Relaxed structures: Fd-3m SrPd2(111) on P63/mmc CuS(0001)

4 cells of SrPd2(111) on 9 of CuS(0001), with [1-10] along [11-20]; the film is strained by +1.7% and +1.7% in the plane and −1.3% along its normal. The learned potential PET-MAD placed the film on the substrate, for up to three pairs of terminations. DFT then relaxed up to 6 Å on each side of the interface, with the rest of the substrate held and the rest of the film rigid, and the same atoms of each slab alone.

The interface (54 Cu, 48 Pd, 54 S and 24 Sr atoms), relaxed in r2SCAN+rVV10:
180
Lattice="11.2649 0 0 -5.6325 9.7557 0 0 0 43.2" pbc="T T F"
Cu -0.025 2.156 7.565
Cu 3.73 2.156 7.565
Cu 7.485 2.156 7.565
Cu -1.903 5.407 7.565
Cu 1.852 5.407 7.565
Cu 5.607 5.407 7.565
Cu -3.78 8.659 7.565
Cu -0.025 8.659 7.565
Cu 3.73 8.659 7.565
S 1.853 3.238 7.764
S 5.609 3.238 7.764
S 9.363 3.238 7.764
S -0.024 6.49 7.764
S 3.731 6.49 7.764
S 7.486 6.49 7.764
S -1.901 9.742 7.764
S 1.853 9.742 7.764
S 5.608 9.742 7.764
S 3.732 0.001 9.95
S 7.487 0.001 9.95
S 11.242 0.001 9.95
S 1.854 3.253 9.95
S 5.609 3.253 9.95
S 9.364 3.253 9.95
S -0.023 6.505 9.95
S 3.732 6.505 9.95
S 7.487 6.505 9.95
Cu 1.853 1.084 10.638
Cu 5.608 1.084 10.638
Cu 9.363 1.084 10.638
Cu -0.024 4.336 10.638
Cu 3.731 4.336 10.638
Cu 7.486 4.336 10.638
Cu -1.902 7.588 10.638
Cu 1.853 7.588 10.638
Cu 5.608 7.588 10.638
S 1.877 1.084 12.945
S 5.632 1.084 12.945
S 9.387 1.084 12.945
Cu 0 2.168 12.945
Cu 3.755 2.168 12.945
Cu 7.51 2.168 12.945
S 0 4.336 12.945
S 3.755 4.336 12.945
S 7.51 4.336 12.945
Cu -1.878 5.42 12.945
Cu 1.877 5.42 12.945
Cu 5.632 5.42 12.945
S -1.878 7.588 12.945
S 1.877 7.588 12.945
S 5.632 7.588 12.945
Cu -3.755 8.672 12.945
Cu 0 8.672 12.945
Cu 3.755 8.672 12.945
Cu 1.877 1.084 15.268
Cu 5.632 1.084 15.268
Cu 9.387 1.084 15.268
Cu 0 4.336 15.268
Cu 3.755 4.336 15.268
Cu 7.51 4.336 15.268
Cu -1.878 7.588 15.268
Cu 1.877 7.588 15.268
Cu 5.632 7.588 15.268
S 0 0 15.964
S 3.755 0 15.964
S 7.51 0 15.964
S -1.878 3.252 15.964
S 1.877 3.252 15.964
S 5.632 3.252 15.964
S -3.755 6.504 15.964
S 0 6.504 15.964
S 3.755 6.504 15.964
S -0.01 6.509 18.049
S 3.773 0 18.078
S 7.516 0.002 18.068
S 11.257 0.003 18.078
S 1.885 3.219 18.051
S 5.646 3.244 18.069
S 9.389 3.244 18.068
S -3.746 6.488 18.077
S 3.785 6.512 18.05
Cu 1.894 5.407 18.572
Cu -3.749 8.667 18.676
Cu -0.009 2.173 18.838
Cu 3.784 2.172 18.84
Cu -1.866 5.393 18.835
Cu 5.642 5.393 18.837
Cu 0.028 8.674 18.835
Cu 3.745 8.674 18.836
Cu 7.52 2.162 18.864
Cu 5.658 1.117 20.586
Cu 9.341 1.116 20.607
Cu 7.497 4.307 20.569
Cu -0.016 4.334 20.72
Cu 3.752 4.342 20.725
Cu 1.875 7.61 20.711
S 1.864 5.433 20.79
S -3.758 8.68 20.951
S -0.035 2.188 21.185
S 3.776 2.195 21.19
S 7.499 2.182 21.19
S -1.886 5.387 21.177
S 5.622 5.394 21.183
S 0.027 8.698 21.177
S 3.723 8.697 21.179
Cu 1.875 1.089 21.317
Cu -1.874 7.587 21.312
Cu 5.631 7.593 21.316
Pd -0.883 3.797 23.145
Pd 4.65 3.799 23.145
Pd 1.887 8.606 23.145
Pd -3.743 8.646 23.243
Sr 4.68 0.521 23.432
Sr 10.374 0.506 23.436
Sr 7.513 5.408 23.429
Sr 1.895 5.392 23.525
Pd 7.538 0.527 25.298
Pd 0.5 2.936 25.297
Pd 3.298 2.934 25.303
Pd 6.134 2.945 25.296
Pd 8.931 2.939 25.297
Pd -0.925 5.404 25.299
Pd 4.725 5.405 25.302
Pd -2.307 7.817 25.346
Pd 0.474 7.83 25.297
Pd 3.325 7.829 25.295
Pd 1.905 0.529 25.353
Pd 6.11 7.814 25.352
Sr 4.729 0.509 26.881
Sr 10.355 0.507 26.882
Sr 1.907 5.386 26.908
Sr 7.54 5.379 26.879
Pd 7.541 2.133 27.521
Pd 1.906 2.154 27.531
Pd -0.888 6.999 27.528
Pd 4.704 7.001 27.53
Sr -0.913 3.753 27.978
Sr 4.732 3.754 27.978
Sr -3.721 8.634 28.008
Sr 1.911 8.643 27.978
Pd 0.506 1.314 29.723
Pd 3.319 1.319 29.719
Pd 6.138 1.314 29.723
Pd 8.951 1.319 29.719
Pd 1.912 3.759 29.719
Pd 7.544 3.759 29.719
Pd -2.31 6.192 29.723
Pd 0.503 6.197 29.719
Pd 3.322 6.192 29.723
Pd 6.135 6.197 29.719
Pd -0.904 8.636 29.719
Pd 4.728 8.636 29.719
Sr -0.907 3.755 31.403
Sr 4.725 3.755 31.403
Sr -3.724 8.633 31.403
Sr 1.909 8.633 31.403
Pd 4.728 0.505 31.946
Pd 10.361 0.505 31.946
Pd 1.912 5.383 31.946
Pd 7.545 5.383 31.946
Sr 1.91 2.131 32.419
Sr 7.542 2.131 32.419
Sr -0.906 7.009 32.419
Sr 4.726 7.009 32.419
Pd -0.907 2.15 34.158
Pd 4.726 2.15 34.158
Pd -2.301 4.564 34.156
Pd 0.489 4.562 34.156
Pd 3.331 4.564 34.156
Pd 6.121 4.562 34.156
Pd -3.723 7.027 34.158
Pd 1.909 7.027 34.158
Pd -5.117 9.442 34.156
Pd -2.327 9.44 34.156
Pd 0.515 9.442 34.156
Pd 3.305 9.44 34.156
Sr 1.911 2.134 35.738
Sr 7.544 2.134 35.738
Sr -0.905 7.012 35.738
Sr 4.728 7.012 35.738

The strained slab of Fd-3m SrPd2(111) alone (48 Pd and 24 Sr atoms), relaxed in r2SCAN+rVV10:
72
Lattice="11.2649 0 0 -5.6325 9.7557 0 0 0 25.6" pbc="T T F"
Pd -0.915 3.759 6.506
Pd 4.717 3.759 6.506
Pd -3.731 8.637 6.506
Pd 1.901 8.637 6.506
Sr 4.718 0.506 6.759
Sr 10.351 0.506 6.759
Sr 1.902 5.384 6.759
Sr 7.535 5.384 6.759
Pd 1.907 0.521 8.62
Pd 7.539 0.521 8.62
Pd 0.511 2.934 8.619
Pd 3.299 2.931 8.62
Pd 6.144 2.934 8.619
Pd 8.931 2.931 8.62
Pd -0.909 5.399 8.62
Pd 4.723 5.399 8.62
Pd -2.305 7.812 8.619
Pd 0.482 7.809 8.62
Pd 3.328 7.812 8.619
Pd 6.115 7.809 8.62
Sr 4.723 0.502 10.242
Sr 10.356 0.502 10.242
Sr 1.907 5.38 10.242
Sr 7.539 5.38 10.242
Pd 1.907 2.128 10.834
Pd 7.539 2.128 10.834
Pd -0.909 7.006 10.834
Pd 4.723 7.006 10.834
Sr -0.911 3.755 11.326
Sr 4.722 3.755 11.326
Sr -3.727 8.632 11.326
Sr 1.905 8.632 11.326
Pd 0.499 1.313 13.042
Pd 3.312 1.318 13.039
Pd 6.131 1.313 13.042
Pd 8.944 1.318 13.039
Pd 1.905 3.757 13.039
Pd 7.538 3.757 13.039
Pd -2.317 6.191 13.042
Pd 0.496 6.195 13.039
Pd 3.315 6.191 13.042
Pd 6.128 6.195 13.039
Pd -0.911 8.635 13.039
Pd 4.721 8.635 13.039
Sr -0.914 3.753 14.723
Sr 4.718 3.753 14.723
Sr -3.731 8.631 14.723
Sr 1.902 8.631 14.723
Pd 4.722 0.503 15.265
Pd 10.354 0.503 15.265
Pd 1.905 5.381 15.265
Pd 7.538 5.381 15.265
Sr 1.903 2.13 15.739
Sr 7.535 2.13 15.739
Sr -0.913 7.008 15.739
Sr 4.719 7.008 15.739
Pd -0.914 2.148 17.478
Pd 4.719 2.148 17.478
Pd -2.308 4.563 17.476
Pd 0.482 4.561 17.476
Pd 3.325 4.563 17.476
Pd 6.115 4.561 17.476
Pd -3.73 7.026 17.478
Pd 1.903 7.026 17.478
Pd -5.124 9.44 17.476
Pd -2.334 9.438 17.476
Pd 0.508 9.44 17.476
Pd 3.298 9.438 17.476
Sr 1.905 2.132 19.058
Sr 7.537 2.132 19.058
Sr -0.912 7.01 19.058
Sr 4.721 7.01 19.058

The interface (54 Cu, 48 Pd, 54 S and 24 Sr atoms), relaxed in r2SCAN+rVV10:
180
Lattice="11.2649 0 0 -5.6325 9.7557 0 0 0 43.2" pbc="T T F"
S 1.871 1.079 7.405
S 5.626 1.079 7.405
S 9.381 1.079 7.405
Cu -0.006 2.163 7.391
Cu 3.749 2.163 7.391
Cu 7.504 2.163 7.391
S -0.006 4.331 7.405
S 3.749 4.331 7.405
S 7.504 4.331 7.405
Cu -1.883 5.415 7.391
Cu 1.872 5.415 7.391
Cu 5.627 5.415 7.391
S -1.883 7.583 7.405
S 1.871 7.583 7.405
S 5.627 7.583 7.405
Cu -3.761 8.667 7.391
Cu -0.006 8.667 7.391
Cu 3.749 8.667 7.391
Cu 1.881 1.081 9.681
Cu 5.636 1.081 9.681
Cu 9.391 1.081 9.681
Cu 0.003 4.333 9.681
Cu 3.758 4.333 9.681
Cu 7.513 4.333 9.681
Cu -1.874 7.585 9.681
Cu 1.881 7.585 9.681
Cu 5.636 7.585 9.681
S -1.876 3.248 10.421
S 1.879 3.248 10.421
S 5.634 3.248 10.421
S -3.753 6.5 10.421
S 0.002 6.5 10.421
S 3.756 6.5 10.421
S -5.631 9.752 10.421
S -1.876 9.752 10.421
S 1.879 9.752 10.421
S 0 0 12.518
S 3.755 0 12.518
S 7.51 0 12.518
S -1.878 3.252 12.518
S 1.877 3.252 12.518
S 5.632 3.252 12.518
S -3.755 6.504 12.518
S 0 6.504 12.518
S 3.755 6.504 12.518
Cu 0 2.168 13.214
Cu 3.755 2.168 13.214
Cu 7.51 2.168 13.214
Cu -1.878 5.42 13.214
Cu 1.877 5.42 13.214
Cu 5.632 5.42 13.214
Cu -3.755 8.672 13.214
Cu 0 8.672 13.214
Cu 3.755 8.672 13.214
Cu 1.877 1.084 15.537
Cu 5.632 1.084 15.537
Cu 9.387 1.084 15.537
S 0 2.168 15.537
S 3.755 2.168 15.537
S 7.51 2.168 15.537
Cu 0 4.336 15.537
Cu 3.755 4.336 15.537
Cu 7.51 4.336 15.537
S -1.878 5.42 15.537
S 1.877 5.42 15.537
S 5.632 5.42 15.537
Cu -1.878 7.588 15.537
Cu 1.877 7.588 15.537
Cu 5.632 7.588 15.537
S -3.755 8.672 15.537
S 0 8.672 15.537
S 3.755 8.672 15.537
Cu 3.721 2.147 17.8
Cu 7.603 2.122 17.795
Cu -1.746 5.412 17.797
Cu 1.801 5.429 17.8
Cu 0.027 8.754 17.869
Cu 0.031 1.975 18.041
Cu -3.701 8.487 17.98
Cu 3.773 8.483 18.001
Cu 5.67 5.13 18.137
S -1.822 3.22 18.5
S 1.871 3.233 18.496
S 3.763 6.286 18.45
S 7.566 6.299 18.452
S 5.671 9.544 18.544
S 5.665 2.93 18.618
S 0.021 6.562 18.566
S 1.946 9.737 18.623
S -1.894 9.751 18.609
Cu 4.097 5.285 20.417
Cu 7.095 5.268 20.367
S -2.074 3.806 20.553
S 2.064 3.821 20.556
Cu 5.582 8.614 20.556
S 3.852 0.498 20.714
S 7.401 0.511 20.724
S -0.015 6.824 20.729
Cu 5.631 2.074 20.77
Cu -1.934 7.954 20.991
Cu 1.873 7.981 21.012
Cu -0.012 4.539 21.119
Cu 2.014 1.665 21.192
Cu 9.235 1.666 21.229
S -3.966 7.26 21.526
S 3.907 7.286 21.536
S -0.004 0.934 21.644
S 5.612 4.128 21.701
Sr -0.03 9.208 23.237
Pd -0.037 2.603 23.279
Sr 8.265 4.37 23.341
Pd 5.606 2.629 23.422
Sr 2.943 4.348 23.364
Pd -2.799 7.466 23.471
Pd 2.729 7.458 23.478
Sr 5.603 8.725 23.644
Pd 1.411 1.771 25.419
Pd 9.812 1.764 25.423
Pd -0.017 4.229 25.409
Pd 4.191 1.73 25.479
Pd 7.032 1.734 25.478
Pd 5.616 4.216 25.541
Pd -1.387 6.627 25.509
Pd 1.345 6.628 25.526
Pd -2.817 9.106 25.533
Pd 2.784 9.106 25.53
Pd 4.19 6.608 25.569
Pd 7.03 6.608 25.566
Sr 2.791 4.183 26.992
Sr 8.445 4.181 26.983
Sr -0.013 9.086 26.957
Sr 5.616 9.101 27.072
Pd 2.772 0.976 27.701
Pd 8.459 0.975 27.701
Pd -0.021 5.798 27.713
Pd 5.619 5.818 27.736
Sr -0.015 2.584 28.142
Sr 5.62 2.563 28.175
Sr -2.814 7.45 28.195
Sr 2.787 7.453 28.197
Pd 1.399 0.132 29.899
Pd 4.212 0.137 29.895
Pd 7.031 0.132 29.899
Pd 9.844 0.137 29.895
Pd 2.805 2.576 29.895
Pd 8.437 2.576 29.895
Pd -1.418 5.01 29.899
Pd 1.395 5.015 29.895
Pd 4.215 5.01 29.899
Pd 7.028 5.015 29.895
Pd -0.011 7.454 29.895
Pd 5.621 7.454 29.895
Sr -0.015 2.572 31.579
Sr 5.618 2.572 31.579
Sr -2.831 7.45 31.579
Sr 2.801 7.45 31.579
Pd 2.805 4.201 32.122
Pd 8.437 4.201 32.122
Pd -0.011 9.079 32.122
Pd 5.621 9.079 32.122
Sr 2.802 0.949 32.596
Sr 8.435 0.949 32.596
Sr -0.014 5.827 32.596
Sr 5.619 5.827 32.596
Pd -0.014 0.967 34.335
Pd 5.618 0.967 34.335
Pd -1.408 3.382 34.333
Pd 1.382 3.38 34.333
Pd 4.224 3.382 34.333
Pd 7.014 3.38 34.333
Pd -2.83 5.845 34.335
Pd 2.802 5.845 34.335
Pd -4.225 8.26 34.333
Pd -1.435 8.258 34.333
Pd 1.408 8.26 34.333
Pd 4.198 8.258 34.333
Sr 2.804 0.952 35.914
Sr 8.437 0.952 35.914
Sr -0.012 5.83 35.914
Sr 5.62 5.83 35.914

The interface (54 Cu, 48 Pd, 54 S and 24 Sr atoms), relaxed in r2SCAN+rVV10:
180
Lattice="11.2649 0 0 -5.6325 9.7557 0 0 0 43.2" pbc="T T F"
Cu -0.025 2.156 7.356
Cu 3.73 2.156 7.356
Cu 7.485 2.156 7.356
Cu -1.903 5.407 7.356
Cu 1.852 5.407 7.356
Cu 5.607 5.407 7.356
Cu -3.78 8.659 7.356
Cu -0.025 8.659 7.356
Cu 3.73 8.659 7.356
S 1.853 3.238 7.554
S 5.609 3.238 7.554
S 9.363 3.238 7.554
S -0.024 6.49 7.554
S 3.731 6.49 7.554
S 7.486 6.49 7.554
S -1.901 9.742 7.554
S 1.853 9.742 7.554
S 5.608 9.742 7.554
S 3.732 0.001 9.741
S 7.487 0.001 9.741
S 11.242 0.001 9.741
S 1.854 3.253 9.741
S 5.609 3.253 9.741
S 9.364 3.253 9.741
S -0.023 6.505 9.741
S 3.732 6.505 9.741
S 7.487 6.505 9.741
Cu 1.853 1.084 10.428
Cu 5.608 1.084 10.428
Cu 9.363 1.084 10.428
Cu -0.024 4.336 10.428
Cu 3.731 4.336 10.428
Cu 7.486 4.336 10.428
Cu -1.902 7.588 10.428
Cu 1.853 7.588 10.428
Cu 5.608 7.588 10.428
S 1.877 1.084 12.736
S 5.632 1.084 12.736
S 9.387 1.084 12.736
Cu 0 2.168 12.736
Cu 3.755 2.168 12.736
Cu 7.51 2.168 12.736
S 0 4.336 12.736
S 3.755 4.336 12.736
S 7.51 4.336 12.736
Cu -1.878 5.42 12.736
Cu 1.877 5.42 12.736
Cu 5.632 5.42 12.736
S -1.878 7.588 12.736
S 1.877 7.588 12.736
S 5.632 7.588 12.736
Cu -3.755 8.672 12.736
Cu 0 8.672 12.736
Cu 3.755 8.672 12.736
Cu 1.877 1.084 15.059
Cu 5.632 1.084 15.059
Cu 9.387 1.084 15.059
Cu 0 4.336 15.059
Cu 3.755 4.336 15.059
Cu 7.51 4.336 15.059
Cu -1.878 7.588 15.059
Cu 1.877 7.588 15.059
Cu 5.632 7.588 15.059
S 0 0 15.754
S 3.755 0 15.754
S 7.51 0 15.754
S -1.878 3.252 15.754
S 1.877 3.252 15.754
S 5.632 3.252 15.754
S -3.755 6.504 15.754
S 0 6.504 15.754
S 3.755 6.504 15.754
S 0.012 6.502 17.846
S 3.755 6.504 17.846
S 1.884 9.746 17.846
S -1.858 3.241 17.855
S 1.886 3.243 17.86
S 5.629 3.24 17.855
S -3.747 6.512 17.855
S -5.621 9.753 17.859
S -1.873 9.753 17.859
Cu 0.022 2.155 18.642
Cu 3.754 2.154 18.638
Cu 7.524 2.152 18.589
Cu -1.856 5.416 18.588
Cu 1.885 5.4 18.554
Cu 5.629 5.422 18.579
Cu -3.742 8.68 18.637
Cu -0.001 8.671 18.552
Cu 3.775 8.676 18.553
Cu 7.488 4.351 20.05
Cu 1.859 1.095 20.634
Cu 5.661 1.123 20.631
Cu 9.338 1.12 20.595
Cu -0.062 4.364 20.609
Cu 3.774 4.363 20.595
Cu -1.892 7.554 20.607
Cu 5.62 7.553 20.602
S 1.855 5.453 20.826
S 0.008 8.672 20.823
S 3.717 8.672 20.825
S 7.499 2.243 20.909
S -1.95 5.403 20.909
S 5.662 5.4 20.902
S -0.021 2.182 20.994
S 3.744 2.179 20.988
S -3.771 8.676 20.985
Cu 1.866 7.595 21.087
Sr 1.879 3.631 23.014
Sr -1.573 9.564 23.015
Sr 5.302 9.576 23.01
Sr 7.489 4.351 23.06
Pd 6.097 1.893 25.032
Pd 8.908 1.894 25.042
Pd -0.947 4.337 25.043
Pd 4.689 4.335 25.041
Pd -2.351 6.772 25.033
Pd 0.454 6.763 25.017
Pd 3.296 6.761 25.011
Pd 6.093 6.769 25.041
Pd 1.875 9.222 25.017
Pd 0.476 1.89 25.134
Pd 3.269 1.89 25.14
Pd -3.765 9.222 25.141
Sr 7.501 4.334 26.591
Sr 1.871 4.384 26.562
Sr -0.904 9.189 26.56
Sr 4.643 9.186 26.56
Pd 1.869 7.585 27.225
Pd -0.976 2.724 27.252
Pd 4.716 2.724 27.251
Pd -3.764 7.55 27.251
Sr 7.498 1.078 27.729
Sr -0.945 5.967 27.729
Sr 4.679 5.965 27.728
Sr 1.868 1.084 27.793
Pd 4.681 1.088 29.431
Pd 10.313 1.088 29.431
Pd 0.451 3.527 29.427
Pd 3.267 3.528 29.428
Pd 6.083 3.527 29.427
Pd 8.9 3.528 29.428
Pd 1.865 5.966 29.431
Pd 7.497 5.966 29.431
Pd -2.365 8.405 29.427
Pd 0.451 8.406 29.428
Pd 3.267 8.405 29.427
Pd 6.084 8.406 29.428
Sr 1.864 1.085 31.116
Sr 7.497 1.085 31.116
Sr -0.952 5.963 31.116
Sr 4.68 5.963 31.116
Pd 1.861 4.339 31.625
Pd 7.493 4.339 31.625
Pd -0.955 9.217 31.625
Pd 4.677 9.217 31.625
Sr -0.954 2.712 32.203
Sr 4.678 2.712 32.203
Sr -3.77 7.59 32.203
Sr 1.862 7.59 32.203
Pd 0.444 0.27 33.81
Pd 3.278 0.27 33.814
Pd 6.077 0.27 33.81
Pd 8.911 0.27 33.814
Pd 1.863 2.724 33.81
Pd 7.495 2.724 33.81
Pd -2.372 5.147 33.81
Pd 0.462 5.148 33.814
Pd 3.26 5.147 33.81
Pd 6.095 5.148 33.814
Pd -0.954 7.602 33.81
Pd 4.679 7.602 33.81
Sr -0.952 2.712 35.672
Sr 4.68 2.712 35.672
Sr -3.769 7.589 35.672
Sr 1.864 7.589 35.672
Pd 1.856 1.091 35.925
Pd 7.489 1.091 35.925
Pd -0.96 5.969 35.925
Pd 4.673 5.969 35.925

The strained slab of Fd-3m SrPd2(111) alone (48 Pd and 24 Sr atoms), relaxed in r2SCAN+rVV10:
72
Lattice="11.2649 0 0 -5.6325 9.7557 0 0 0 25.6" pbc="T T F"
Sr 1.867 4.331 6.523
Sr 7.499 4.331 6.523
Sr -0.95 9.209 6.523
Sr 4.683 9.209 6.523
Pd 0.47 1.887 8.111
Pd 3.27 1.888 8.118
Pd 6.102 1.887 8.111
Pd 8.902 1.888 8.118
Pd -0.949 4.338 8.118
Pd 4.683 4.338 8.118
Pd -2.347 6.764 8.111
Pd 0.454 6.766 8.118
Pd 3.286 6.764 8.111
Pd 6.086 6.766 8.118
Pd -3.766 9.216 8.118
Pd 1.867 9.216 8.118
Sr 1.871 4.329 9.857
Sr 7.504 4.329 9.857
Sr -0.945 9.207 9.857
Sr 4.688 9.207 9.857
Pd -0.944 2.702 10.326
Pd 4.688 2.702 10.326
Pd -3.76 7.58 10.326
Pd 1.872 7.58 10.326
Sr 1.873 1.076 10.874
Sr 7.506 1.076 10.874
Sr -0.943 5.954 10.874
Sr 4.689 5.954 10.874
Pd 4.695 1.076 12.563
Pd 10.328 1.076 12.563
Pd 0.465 3.515 12.559
Pd 3.282 3.516 12.56
Pd 6.097 3.515 12.559
Pd 8.914 3.516 12.56
Pd 1.879 5.954 12.563
Pd 7.511 5.954 12.563
Pd -2.351 8.393 12.559
Pd 0.465 8.394 12.56
Pd 3.281 8.393 12.559
Pd 6.098 8.394 12.56
Sr 1.878 1.073 14.248
Sr 7.511 1.073 14.248
Sr -0.938 5.951 14.248
Sr 4.695 5.951 14.248
Pd 1.875 4.327 14.757
Pd 7.508 4.327 14.757
Pd -0.941 9.205 14.757
Pd 4.691 9.205 14.757
Sr -0.94 2.7 15.335
Sr 4.693 2.7 15.335
Sr -3.756 7.578 15.335
Sr 1.876 7.578 15.335
Pd 0.459 0.257 16.942
Pd 3.293 0.258 16.946
Pd 6.091 0.257 16.942
Pd 8.925 0.258 16.946
Pd 1.877 2.712 16.943
Pd 7.509 2.712 16.943
Pd -2.358 5.135 16.942
Pd 0.476 5.136 16.946
Pd 3.275 5.135 16.942
Pd 6.109 5.136 16.946
Pd -0.939 7.59 16.943
Pd 4.693 7.59 16.943
Sr -0.938 2.699 18.804
Sr 4.694 2.699 18.804
Sr -3.754 7.577 18.804
Sr 1.878 7.577 18.804
Pd 1.871 1.079 19.056
Pd 7.503 1.079 19.056
Pd -0.946 5.957 19.056
Pd 4.687 5.957 19.056
